Relaxed structures from a DFT study of tBuNH2 adsorbed on Si0.5Ge0.5(100)-(2×1), with one H on each dimer atom

They can include metastable forms and reference structures, such as a clean host or a free molecule. Learned potentials proposed many of the starting structures, and made any amorphous part.

A slab (C4Ge28H35NSi28), relaxed in r2SCAN+rVV10 with the first 32 atoms held:
96
Lattice="11.0667 0 0 0 11.0667 0 0 0 32" pbc="T T F"
H 3.598 0.842 5.015
H 9.121 0.841 5.006
H 4.704 1.916 5.021
H 10.257 1.954 5.036
H 0.807 3.582 5.037
H 6.372 3.599 5.017
H 1.93 4.685 5.029
H 7.483 4.721 5.046
H 9.133 6.326 5.044
H 3.584 6.371 5
H 4.724 7.489 5.036
H 10.237 7.505 5.044
H 0.831 9.102 5.049
H 6.342 9.119 5.042
H 1.928 10.234 5.017
H 7.467 10.225 5.018
Ge 2.767 0 5.959
Ge 8.3 0 5.959
Si 0 2.767 5.959
Ge 5.533 2.767 5.959
Ge 2.767 5.533 5.959
Si 8.3 5.533 5.959
Si 0 8.3 5.959
Si 5.533 8.3 5.959
Si 1.383 1.383 7.343
Ge 6.917 1.383 7.343
Si 4.15 4.15 7.343
Ge 9.683 4.15 7.343
Si 1.383 6.917 7.343
Si 6.917 6.917 7.343
Ge 4.15 9.683 7.343
Ge 9.683 9.683 7.343
Si 2.725 2.807 8.675
Si 0.053 5.512 8.703
Ge 5.533 5.533 8.72
Ge 2.754 8.275 8.741
Si 8.259 8.303 8.688
Si 5.549 11.049 8.715
Ge 11.064 0.045 8.76
Ge 8.331 2.741 8.787
Ge 4.121 1.388 9.988
Ge 9.669 6.9 9.983
Si 1.372 4.129 10.138
Si 6.929 4.16 10.061
Si 1.396 9.7 10.053
Si 9.716 1.4 10.227
Ge 4.159 6.913 10.223
Ge 6.905 9.667 10.167
Si 8.282 5.541 11.347
Ge 5.523 2.788 11.378
Ge 11.053 8.326 11.363
Si 2.769 11.056 11.351
Si 0.04 2.763 11.577
Ge 2.732 5.488 11.63
Si 5.535 8.303 11.634
Ge 8.338 11.063 11.632
Si 1.463 1.287 12.816
Ge 9.632 4.235 12.843
Si 6.99 6.837 12.828
Si 4.083 9.774 12.831
Ge 6.825 1.438 12.928
Ge 1.285 6.987 12.932
Si 9.778 9.613 12.907
Ge 4.216 4.078 12.985
Si 4.994 0.452 14.107
Si 6.082 5.077 14.107
Si 10.507 6.057 14.121
Ge 8.788 7.789 14.108
Ge 2.261 8.888 14.119
Si 0.505 10.599 14.065
Ge 3.255 2.166 14.156
Ge 7.783 3.319 14.155
H 5.351 0.028 15.494
H 5.794 5.52 15.502
H 10.818 5.665 15.527
H 8.361 8.151 15.54
H 0.165 11.01 15.461
H 2.811 2.461 15.591
H 8.194 2.985 15.6
H 2.661 8.562 15.569
H 1.98 6.012 15.889
H 3.599 6.083 15.902
N 2.812 5.479 16.125
H 1.546 3.47 17.288
H 4.094 3.48 17.303
C 2.811 5.202 17.575
H 0.659 4.954 17.661
H 4.966 4.972 17.676
C 1.563 4.382 17.886
C 4.065 4.395 17.897
H 1.915 7.09 18.166
H 3.684 7.099 18.172
C 2.801 6.495 18.398
H 1.534 4.109 18.942
H 4.09 4.126 18.955
H 2.799 6.287 19.471

A slab (C4Ge28H35NSi28), relaxed in r2SCAN+rVV10 with the first 32 atoms held:
96
Lattice="11.0667 0 0 0 11.0667 0 0 0 32" pbc="T T F"
H 3.598 0.842 5.015
H 9.121 0.841 5.006
H 4.704 1.916 5.021
H 10.257 1.954 5.036
H 0.807 3.582 5.037
H 6.372 3.599 5.017
H 1.93 4.685 5.029
H 7.483 4.721 5.046
H 9.133 6.326 5.044
H 3.584 6.371 5
H 4.724 7.489 5.036
H 10.237 7.505 5.044
H 0.831 9.102 5.049
H 6.342 9.119 5.042
H 1.928 10.234 5.017
H 7.467 10.225 5.018
Ge 2.767 0 5.959
Ge 8.3 0 5.959
Si 0 2.767 5.959
Ge 5.533 2.767 5.959
Ge 2.767 5.533 5.959
Si 8.3 5.533 5.959
Si 0 8.3 5.959
Si 5.533 8.3 5.959
Si 1.383 1.383 7.343
Ge 6.917 1.383 7.343
Si 4.15 4.15 7.343
Ge 9.683 4.15 7.343
Si 1.383 6.917 7.343
Si 6.917 6.917 7.343
Ge 4.15 9.683 7.343
Ge 9.683 9.683 7.343
Si 2.726 2.806 8.676
Si 0.054 5.511 8.703
Ge 5.533 5.532 8.721
Ge 2.754 8.275 8.742
Si 8.259 8.303 8.688
Si 5.549 11.049 8.715
Ge 11.065 0.044 8.76
Ge 8.331 2.74 8.787
Ge 4.121 1.388 9.988
Ge 9.67 6.9 9.983
Si 1.372 4.129 10.138
Si 6.929 4.16 10.061
Si 1.397 9.7 10.054
Si 9.716 1.399 10.228
Ge 4.16 6.913 10.223
Ge 6.906 9.667 10.167
Si 8.284 5.541 11.347
Ge 5.524 2.787 11.378
Ge 11.054 8.325 11.364
Si 2.77 11.055 11.351
Si 0.041 2.763 11.577
Ge 2.733 5.487 11.629
Si 5.536 8.303 11.634
Ge 8.339 11.062 11.633
Si 1.464 1.286 12.816
Ge 9.634 4.235 12.844
Si 6.992 6.837 12.827
Si 4.084 9.774 12.831
Ge 6.826 1.438 12.929
Ge 1.286 6.986 12.933
Si 9.779 9.612 12.908
Ge 4.217 4.078 12.985
Si 4.995 0.452 14.107
Si 6.082 5.078 14.105
Si 10.51 6.055 14.124
Ge 8.79 7.787 14.109
Ge 2.263 8.887 14.119
Si 0.507 10.598 14.066
Ge 3.255 2.166 14.156
Ge 7.784 3.319 14.155
H 5.351 0.029 15.494
H 5.795 5.523 15.499
H 10.822 5.662 15.53
H 8.361 8.15 15.54
H 0.167 11.009 15.461
H 2.811 2.462 15.59
H 8.193 2.986 15.6
H 2.663 8.56 15.57
H 1.987 6.007 15.935
H 3.605 6.093 15.919
N 2.829 5.479 16.149
H 1.599 3.446 17.318
H 4.144 3.474 17.277
C 2.857 5.185 17.596
H 0.708 4.922 17.713
H 5.015 4.966 17.658
C 1.619 4.356 17.921
C 4.121 4.38 17.886
H 1.963 7.061 18.229
H 3.732 7.08 18.198
C 2.858 6.468 18.435
H 4.164 4.097 18.939
H 1.608 4.077 18.976
H 2.879 6.247 19.505

A slab (C4Ge28H35NSi28), relaxed in r2SCAN+rVV10 with the first 32 atoms held:
96
Lattice="11.0667 0 0 0 11.0667 0 0 0 32" pbc="T T F"
H 3.598 0.842 5.015
H 9.121 0.841 5.006
H 4.704 1.916 5.021
H 10.257 1.954 5.036
H 0.807 3.582 5.037
H 6.372 3.599 5.017
H 1.93 4.685 5.029
H 7.483 4.721 5.046
H 9.133 6.326 5.044
H 3.584 6.371 5
H 4.724 7.489 5.036
H 10.237 7.505 5.044
H 0.831 9.102 5.049
H 6.342 9.119 5.042
H 1.928 10.234 5.017
H 7.467 10.225 5.018
Ge 2.767 0 5.959
Ge 8.3 0 5.959
Si 0 2.767 5.959
Ge 5.533 2.767 5.959
Ge 2.767 5.533 5.959
Si 8.3 5.533 5.959
Si 0 8.3 5.959
Si 5.533 8.3 5.959
Si 1.383 1.383 7.343
Ge 6.917 1.383 7.343
Si 4.15 4.15 7.343
Ge 9.683 4.15 7.343
Si 1.383 6.917 7.343
Si 6.917 6.917 7.343
Ge 4.15 9.683 7.343
Ge 9.683 9.683 7.343
Si 2.725 2.807 8.675
Si 0.053 5.513 8.703
Ge 5.533 5.533 8.721
Ge 2.754 8.275 8.742
Si 8.258 8.303 8.688
Si 5.549 11.048 8.715
Ge 11.064 0.045 8.76
Ge 8.33 2.741 8.787
Ge 4.121 1.389 9.986
Ge 9.666 6.899 9.984
Si 1.373 4.131 10.137
Si 6.929 4.161 10.063
Si 1.395 9.698 10.053
Si 9.714 1.399 10.227
Ge 4.161 6.915 10.224
Ge 6.904 9.665 10.168
Si 2.77 11.055 11.346
Ge 5.523 2.788 11.378
Si 8.28 5.543 11.352
Ge 11.051 8.325 11.363
Si 0.039 2.767 11.572
Ge 2.733 5.489 11.63
Si 5.537 8.301 11.639
Ge 8.336 11.061 11.631
Si 1.459 1.288 12.805
Ge 9.634 4.236 12.844
Si 6.989 6.832 12.84
Si 4.083 9.776 12.829
Ge 6.828 1.44 12.928
Ge 1.284 6.988 12.932
Si 9.775 9.611 12.906
Ge 4.224 4.086 12.986
Si 4.998 0.451 14.106
Ge 3.256 2.164 14.139
Si 6.079 5.077 14.127
Si 10.511 6.055 14.128
Ge 8.79 7.788 14.114
Ge 2.257 8.895 14.109
Si 0.501 10.603 14.058
Ge 7.783 3.322 14.154
H 5.342 0.034 15.498
H 5.795 5.497 15.525
H 10.835 5.657 15.531
H 8.367 8.153 15.546
H 0.165 11.017 15.453
H 2.799 2.452 15.577
H 8.202 2.975 15.593
H 2.649 8.585 15.564
H 2.217 4.723 15.905
H 2.326 6.339 15.851
N 2.838 5.5 16.111
H 4.769 4.167 17.335
H 4.898 6.708 17.264
C 3.105 5.532 17.563
H 3.451 7.673 17.587
H 3.237 3.373 17.729
C 3.978 6.751 17.848
C 3.855 4.253 17.925
H 1.257 6.53 18.113
H 1.165 4.764 18.166
C 1.808 5.623 18.374
H 4.235 6.8 18.907
H 4.119 4.248 18.984
H 2.007 5.645 19.448

A slab (C4Ge28H35NSi28), relaxed in r2SCAN+rVV10 with the first 32 atoms held:
96
Lattice="11.0667 0 0 0 11.0667 0 0 0 32" pbc="T T F"
H 3.598 0.842 5.015
H 9.121 0.841 5.006
H 4.704 1.916 5.021
H 10.257 1.954 5.036
H 0.807 3.582 5.037
H 6.372 3.599 5.017
H 1.93 4.685 5.029
H 7.483 4.721 5.046
H 9.133 6.326 5.044
H 3.584 6.371 5
H 4.724 7.489 5.036
H 10.237 7.505 5.044
H 0.831 9.102 5.049
H 6.342 9.119 5.042
H 1.928 10.234 5.017
H 7.467 10.225 5.018
Ge 2.767 0 5.959
Ge 8.3 0 5.959
Si 0 2.767 5.959
Ge 5.533 2.767 5.959
Ge 2.767 5.533 5.959
Si 8.3 5.533 5.959
Si 0 8.3 5.959
Si 5.533 8.3 5.959
Si 1.383 1.383 7.343
Ge 6.917 1.383 7.343
Si 4.15 4.15 7.343
Ge 9.683 4.15 7.343
Si 1.383 6.917 7.343
Si 6.917 6.917 7.343
Ge 4.15 9.683 7.343
Ge 9.683 9.683 7.343
Si 2.725 2.807 8.675
Si 0.052 5.513 8.703
Ge 5.533 5.533 8.721
Ge 2.754 8.275 8.742
Si 8.258 8.303 8.688
Si 5.549 11.048 8.715
Ge 11.064 0.045 8.759
Ge 8.33 2.742 8.787
Ge 4.121 1.389 9.986
Ge 9.664 6.898 9.985
Si 1.372 4.131 10.137
Si 6.928 4.161 10.063
Si 1.395 9.698 10.052
Si 9.713 1.398 10.226
Ge 4.16 6.914 10.224
Ge 6.903 9.664 10.168
Si 2.77 11.054 11.346
Ge 5.522 2.787 11.377
Si 8.278 5.543 11.353
Ge 11.049 8.325 11.361
Si 0.038 2.766 11.572
Ge 2.733 5.488 11.63
Si 5.537 8.3 11.639
Ge 8.335 11.06 11.63
Si 1.459 1.287 12.806
Ge 9.632 4.235 12.843
Si 6.986 6.831 12.843
Si 4.083 9.775 12.829
Ge 6.827 1.439 12.928
Ge 1.282 6.987 12.929
Si 9.773 9.611 12.906
Ge 4.224 4.084 12.986
Si 4.997 0.451 14.106
Ge 3.256 2.162 14.14
Si 6.076 5.074 14.131
Si 10.508 6.055 14.126
Ge 8.788 7.788 14.114
Ge 2.255 8.895 14.108
Si 0.499 10.603 14.058
Ge 7.783 3.32 14.154
H 5.343 0.033 15.497
H 5.786 5.487 15.53
H 10.83 5.658 15.529
H 8.368 8.154 15.547
H 0.164 11.015 15.454
H 2.803 2.449 15.579
H 8.204 2.972 15.593
H 2.646 8.582 15.563
H 2.404 6.337 15.79
H 2.147 4.739 15.873
N 2.82 5.465 16.104
H 4.898 6.515 17.385
H 4.534 4.006 17.48
C 2.987 5.514 17.57
H 3.525 7.616 17.557
H 2.918 3.358 17.799
C 3.942 6.661 17.889
C 3.598 4.188 18.011
H 1.2 6.683 17.963
H 0.949 4.934 18.051
C 1.65 5.74 18.285
H 4.117 6.728 18.964
H 3.797 4.192 19.084
H 1.775 5.777 19.37

A slab (C4Ge28H35NSi28), relaxed in r2SCAN+rVV10 with the first 32 atoms held:
96
Lattice="11.0667 0 0 0 11.0667 0 0 0 32" pbc="T T F"
H 3.598 0.842 5.015
H 9.121 0.841 5.006
H 4.704 1.916 5.021
H 10.257 1.954 5.036
H 0.807 3.582 5.037
H 6.372 3.599 5.017
H 1.93 4.685 5.029
H 7.483 4.721 5.046
H 9.133 6.326 5.044
H 3.584 6.371 5
H 4.724 7.489 5.036
H 10.237 7.505 5.044
H 0.831 9.102 5.049
H 6.342 9.119 5.042
H 1.928 10.234 5.017
H 7.467 10.225 5.018
Ge 2.767 0 5.959
Ge 8.3 0 5.959
Si 0 2.767 5.959
Ge 5.533 2.767 5.959
Ge 2.767 5.533 5.959
Si 8.3 5.533 5.959
Si 0 8.3 5.959
Si 5.533 8.3 5.959
Si 1.383 1.383 7.343
Ge 6.917 1.383 7.343
Si 4.15 4.15 7.343
Ge 9.683 4.15 7.343
Si 1.383 6.917 7.343
Si 6.917 6.917 7.343
Ge 4.15 9.683 7.343
Ge 9.683 9.683 7.343
Si 5.54 0.005 8.711
Si 2.743 2.802 8.68
Si 0.041 5.516 8.708
Ge 5.532 5.532 8.72
Ge 2.749 8.278 8.737
Si 8.267 8.283 8.687
Ge 11.059 0.049 8.758
Ge 8.334 2.735 8.791
Ge 4.15 1.419 10.037
Ge 9.641 6.867 10.029
Si 1.391 9.703 10.047
Si 1.366 4.118 10.11
Si 6.928 4.16 10.06
Ge 6.919 9.688 10.109
Si 9.718 1.394 10.238
Ge 4.157 6.918 10.213
Si 2.767 11.061 11.346
Si 8.267 5.469 11.417
Ge 11.05 8.319 11.359
Ge 5.611 2.788 11.455
Si 0.036 2.788 11.569
Ge 2.71 5.481 11.597
Si 5.535 8.365 11.562
Ge 8.311 11.051 11.615
Si 1.447 1.29 12.796
Si 6.978 6.917 12.76
Si 4.081 9.781 12.821
Ge 9.58 4.118 12.923
Ge 1.273 6.972 12.923
Si 9.777 9.624 12.89
Ge 6.932 1.451 13.008
Ge 4.194 4.068 12.971
Si 5.032 0.447 14.084
Ge 3.251 2.132 14.145
Si 5.407 5.805 14.098
Si 10.505 6 14.101
Ge 8.812 7.778 14.084
Ge 2.255 8.877 14.097
Si 0.505 10.598 14.06
Ge 8.157 2.913 14.56
H 4.423 6.807 14.592
H 9.239 1.864 14.989
H 5.314 0.017 15.491
H 6.894 4.538 15.505
H 10.832 5.691 15.529
H 8.348 8.114 15.525
H 0.178 10.995 15.461
H 2.784 2.438 15.58
H 2.659 8.547 15.55
N 6.348 5.439 15.687
H 7.083 6.154 15.736
H 3.773 4.716 16.295
H 4.902 3.392 16.631
H 4.43 7.109 16.783
C 4.553 4.368 16.976
C 5.698 5.361 17.058
C 5.213 6.749 17.449
H 6.034 7.471 17.441
H 7.154 3.894 17.723
H 4.105 4.242 17.962
C 6.78 4.876 18.018
H 7.623 5.571 18.042
H 4.807 6.714 18.461
H 6.371 4.806 19.027
